Relaxed surfaces of FeAl2Cu2 (I4/mmm)

Miller indices refer to the conventional cell with roughly a = 2.9 Å, c = 14.4 Å. A slab's termination, or an adsorbate's site, needn't be the most stable one. Unless it was free, the lattice is the bulk crystal's, which may come from another functional.

A (001) slab with H added as an adsorbate (Al32Cu32Fe16H), relaxed in r2SCAN with the first 40 atoms held:
81
Lattice="-8.2559 0 0 -4.1279 -8.2412 0 0 0 26.8405" pbc="T T F"
Al -10.32 -6.181 5.87
Al -6.192 -6.181 5.87
Al -8.256 -4.121 5.87
Al -4.128 -4.121 5.87
Al -6.192 -2.06 5.87
Al -2.064 -2.06 5.87
Al -4.128 0 5.87
Al 0 0 5.87
Fe -8.256 -6.181 7.1
Fe -4.128 -6.181 7.1
Fe -6.192 -4.121 7.1
Fe -2.064 -4.121 7.1
Fe -8.256 -2.06 7.1
Fe -4.128 -2.06 7.1
Fe -6.192 0 7.1
Fe -2.064 0 7.1
Al -10.32 -6.181 8.538
Al -6.192 -6.181 8.538
Al -8.256 -4.121 8.538
Al -4.128 -4.121 8.538
Al -6.192 -2.06 8.538
Al -2.064 -2.06 8.538
Al -4.128 0 8.538
Al 0 0 8.538
Cu -8.256 -6.181 9.997
Cu -4.128 -6.181 9.997
Cu -6.192 -4.121 9.997
Cu -2.064 -4.121 9.997
Cu -8.256 -2.06 9.997
Cu -4.128 -2.06 9.997
Cu -6.192 0 9.997
Cu -2.064 0 9.997
Cu -10.32 -6.181 11.431
Cu -6.192 -6.181 11.431
Cu -8.256 -4.121 11.431
Cu -4.128 -4.121 11.431
Cu -6.192 -2.06 11.431
Cu -2.064 -2.06 11.431
Cu -4.128 0 11.431
Cu 0 0 11.431
Al -10.309 -8.238 12.906
Al -8.267 -6.184 12.905
Al -4.133 -6.181 12.901
Al -6.192 -4.114 12.903
Al -2.062 -4.117 12.908
Al -8.257 -2.066 12.903
Al -4.131 -2.063 12.908
Al -2.06 0 12.901
Fe -10.337 -6.174 14.276
Fe -6.21 -6.176 14.261
Fe -8.253 -4.129 14.275
Fe -4.124 -4.127 14.27
Fe -6.196 -2.051 14.275
Fe -2.069 -2.053 14.27
Fe -8.239 -0.004 14.262
Fe -4.112 -0.006 14.276
Al -10.263 -8.22 15.612
Al -6.145 -8.219 15.604
Al -8.314 -6.201 15.612
Al -4.176 -6.202 15.604
Al -6.169 -4.102 15.594
Al -2.052 -4.092 15.614
Al -8.28 -2.078 15.594
Al -4.142 -2.088 15.615
Cu -10.5 -6.128 17.126
Cu -6.309 -6.119 17.089
Cu -8.19 -4.164 17.08
Cu -4.078 -4.239 17.126
Cu -6.261 -2.016 17.081
Cu -2.116 -1.941 17.125
Cu -8.14 -0.061 17.088
Cu -3.948 -0.051 17.127
Cu -10.149 -8.2 18.354
Cu -8.428 -6.219 18.354
Cu -10.238 -4.026 18.364
Cu -6.132 -4.036 18.389
Cu -4.212 -2.153 18.364
Cu -8.319 -2.144 18.39
Cu -6.013 -8.135 18.508
Cu -4.307 -6.287 18.507
H -5.155 -7.215 19.56

A (001) slab with H added as an adsorbate (Al32Cu32Fe16H, net moment 0.1 μB), relaxed in r2SCAN with the first 40 atoms held:
81
Lattice="-8.2559 0 0 -4.1279 -8.2412 0 0 0 26.8405" pbc="T T F"
Cu -8.256 -6.181 5.963
Cu -4.128 -6.181 5.963
Cu -6.192 -4.121 5.963
Cu -2.064 -4.121 5.963
Cu -8.256 -2.06 5.963
Cu -4.128 -2.06 5.963
Cu -6.192 0 5.963
Cu -2.064 0 5.963
Cu -10.32 -6.181 7.253
Cu -6.192 -6.181 7.253
Cu -8.256 -4.121 7.253
Cu -4.128 -4.121 7.253
Cu -6.192 -2.06 7.253
Cu -2.064 -2.06 7.253
Cu -4.128 0 7.253
Cu 0 0 7.253
Al -8.256 -6.181 8.748
Al -4.128 -6.181 8.748
Al -6.192 -4.121 8.748
Al -2.064 -4.121 8.748
Al -8.256 -2.06 8.748
Al -4.128 -2.06 8.748
Al -6.192 0 8.748
Al -2.064 0 8.748
Fe -10.32 -6.181 10.082
Fe -6.192 -6.181 10.082
Fe -8.256 -4.121 10.082
Fe -4.128 -4.121 10.082
Fe -6.192 -2.06 10.082
Fe -2.064 -2.06 10.082
Fe -4.128 0 10.082
Fe 0 0 10.082
Al -8.256 -6.181 11.431
Al -4.128 -6.181 11.431
Al -6.192 -4.121 11.431
Al -2.064 -4.121 11.431
Al -8.256 -2.06 11.431
Al -4.128 -2.06 11.431
Al -6.192 0 11.431
Al -2.064 0 11.431
Cu -8.257 -8.24 12.91
Cu -4.127 -8.24 12.91
Cu -10.32 -6.181 12.899
Cu -6.192 -6.181 12.919
Cu -8.257 -4.122 12.91
Cu -4.127 -4.122 12.91
Cu -6.192 -2.053 12.912
Cu -2.064 -2.067 12.912
Cu -10.32 -8.222 14.339
Cu -8.269 -6.181 14.34
Cu -4.114 -6.181 14.34
Cu -10.32 -4.14 14.339
Cu -6.192 -4.114 14.334
Cu -8.256 -2.06 14.332
Cu -4.128 -2.06 14.332
Cu -2.064 -0.007 14.334
Al -8.257 -8.239 15.795
Al -4.126 -8.239 15.795
Al -6.192 -6.181 15.797
Al -8.257 -4.123 15.795
Al -4.126 -4.123 15.795
Al -2.064 -2.074 15.792
Al -6.192 -2.047 15.792
Al -10.32 -6.181 15.856
Fe -10.32 -8.228 17.233
Fe -8.26 -6.181 17.235
Fe -4.124 -6.181 17.235
Fe -10.32 -4.134 17.233
Fe -6.192 -4.111 17.224
Fe -8.256 -2.06 17.222
Fe -4.128 -2.06 17.222
Fe -2.064 -0.01 17.224
Al -8.257 -8.238 18.453
Al -4.126 -8.238 18.453
Al -6.192 -6.181 18.462
Al -8.257 -4.124 18.453
Al -4.126 -4.124 18.453
Al -2.064 -2.081 18.458
Al -6.192 -2.039 18.458
Al -10.32 -6.181 18.719
H -10.32 -6.181 20.336

A (001) slab with H added as an adsorbate (Al32Cu32Fe16H, net moment 0.1 μB), relaxed in r2SCAN with the first 40 atoms held:
81
Lattice="-8.2559 0 0 -4.1279 -8.2412 0 0 0 26.8405" pbc="T T F"
Al -10.32 -6.181 5.87
Al -6.192 -6.181 5.87
Al -8.256 -4.121 5.87
Al -4.128 -4.121 5.87
Al -6.192 -2.06 5.87
Al -2.064 -2.06 5.87
Al -4.128 0 5.87
Al 0 0 5.87
Fe -8.256 -6.181 7.1
Fe -4.128 -6.181 7.1
Fe -6.192 -4.121 7.1
Fe -2.064 -4.121 7.1
Fe -8.256 -2.06 7.1
Fe -4.128 -2.06 7.1
Fe -6.192 0 7.1
Fe -2.064 0 7.1
Al -10.32 -6.181 8.538
Al -6.192 -6.181 8.538
Al -8.256 -4.121 8.538
Al -4.128 -4.121 8.538
Al -6.192 -2.06 8.538
Al -2.064 -2.06 8.538
Al -4.128 0 8.538
Al 0 0 8.538
Cu -8.256 -6.181 9.997
Cu -4.128 -6.181 9.997
Cu -6.192 -4.121 9.997
Cu -2.064 -4.121 9.997
Cu -8.256 -2.06 9.997
Cu -4.128 -2.06 9.997
Cu -6.192 0 9.997
Cu -2.064 0 9.997
Cu -10.32 -6.181 11.431
Cu -6.192 -6.181 11.431
Cu -8.256 -4.121 11.431
Cu -4.128 -4.121 11.431
Cu -6.192 -2.06 11.431
Cu -2.064 -2.06 11.431
Cu -4.128 0 11.431
Cu 0 0 11.431
Al -10.318 -8.239 12.904
Al -8.256 -6.183 12.901
Al -4.129 -6.183 12.902
Al -10.316 -4.117 12.908
Al -6.189 -4.117 12.902
Al -8.261 -2.063 12.909
Al -4.133 -2.063 12.908
Al -2.062 -0.002 12.907
Fe -10.322 -6.175 14.266
Fe -6.192 -6.179 14.269
Fe -8.25 -4.125 14.275
Fe -4.115 -4.123 14.27
Fe -6.203 -2.051 14.28
Fe -2.079 -2.058 14.293
Fe -8.253 -0.005 14.27
Fe -4.12 -0.008 14.268
Al -10.296 -8.219 15.601
Al -6.173 -8.222 15.615
Al -8.273 -6.208 15.59
Al -4.131 -6.199 15.598
Al -10.299 -4.113 15.626
Al -6.151 -4.099 15.581
Al -8.302 -2.073 15.611
Al -4.167 -2.073 15.622
Cu -10.361 -6.144 17.115
Cu -6.228 -6.09 17.066
Cu -8.145 -4.195 17.061
Cu -4.064 -4.177 17.111
Cu -6.335 -2.024 17.084
Cu -8.187 -0.051 17.107
Cu -4.07 -0.03 17.106
Cu -2.195 -1.968 17.2
Cu -10.247 -8.215 18.393
Cu -6.115 -8.055 18.392
Cu -8.295 -6.225 18.39
Cu -4.184 -6.235 18.391
Cu -10.189 -4.093 18.395
Cu -6.119 -4.056 18.402
Cu -8.352 -2.157 18.416
Cu -4.351 -2.105 18.387
H -1.707 -2.468 18.902

A (001) slab with CH3 added as an adsorbate (Al32CCu32Fe16H3), relaxed in r2SCAN with the first 40 atoms held:
84
Lattice="-8.2559 0 0 -4.1279 -8.2412 0 0 0 26.8405" pbc="T T F"
Cu -8.256 -6.181 5.963
Cu -4.128 -6.181 5.963
Cu -6.192 -4.121 5.963
Cu -2.064 -4.121 5.963
Cu -8.256 -2.06 5.963
Cu -4.128 -2.06 5.963
Cu -6.192 0 5.963
Cu -2.064 0 5.963
Cu -10.32 -6.181 7.253
Cu -6.192 -6.181 7.253
Cu -8.256 -4.121 7.253
Cu -4.128 -4.121 7.253
Cu -6.192 -2.06 7.253
Cu -2.064 -2.06 7.253
Cu -4.128 0 7.253
Cu 0 0 7.253
Al -8.256 -6.181 8.748
Al -4.128 -6.181 8.748
Al -6.192 -4.121 8.748
Al -2.064 -4.121 8.748
Al -8.256 -2.06 8.748
Al -4.128 -2.06 8.748
Al -6.192 0 8.748
Al -2.064 0 8.748
Fe -10.32 -6.181 10.082
Fe -6.192 -6.181 10.082
Fe -8.256 -4.121 10.082
Fe -4.128 -4.121 10.082
Fe -6.192 -2.06 10.082
Fe -2.064 -2.06 10.082
Fe -4.128 0 10.082
Fe 0 0 10.082
Al -8.256 -6.181 11.431
Al -4.128 -6.181 11.431
Al -6.192 -4.121 11.431
Al -2.064 -4.121 11.431
Al -8.256 -2.06 11.431
Al -4.128 -2.06 11.431
Al -6.192 0 11.431
Al -2.064 0 11.431
Cu -8.255 -8.239 12.91
Cu -4.129 -8.239 12.91
Cu -10.32 -6.181 12.921
Cu -6.192 -6.181 12.894
Cu -8.255 -4.123 12.91
Cu -4.129 -4.122 12.91
Cu -6.192 -2.069 12.913
Cu -2.064 -2.051 12.913
Cu -6.192 -8.214 14.338
Cu -8.237 -6.181 14.34
Cu -4.146 -6.181 14.34
Cu -6.192 -4.148 14.338
Cu -2.064 -4.114 14.334
Cu -8.256 -2.06 14.331
Cu -4.128 -2.06 14.331
Cu -6.192 -0.007 14.334
Al -8.253 -8.236 15.793
Al -4.131 -8.237 15.793
Al -10.319 -6.181 15.798
Al -8.253 -4.126 15.793
Al -4.131 -4.125 15.793
Al -6.192 -2.079 15.789
Al -2.064 -2.042 15.789
Al -6.192 -6.181 15.868
Fe -6.191 -8.225 17.246
Fe -8.249 -6.181 17.25
Fe -4.134 -6.181 17.247
Fe -6.191 -4.137 17.246
Fe -2.064 -4.11 17.219
Fe -8.256 -2.06 17.214
Fe -4.128 -2.06 17.214
Fe -6.192 -0.011 17.218
Al -8.26 -4.117 18.449
Al -10.32 -6.181 18.464
Al -4.125 -4.117 18.451
Al -6.192 -2.081 18.455
Al -2.064 -2.04 18.455
Al -8.252 -0.003 18.452
Al -4.133 -0.002 18.45
Al -6.194 -6.18 18.761
C -6.201 -6.171 20.769
H -6.579 -7.109 21.186
H -5.197 -6.024 21.18
H -6.827 -5.37 21.174
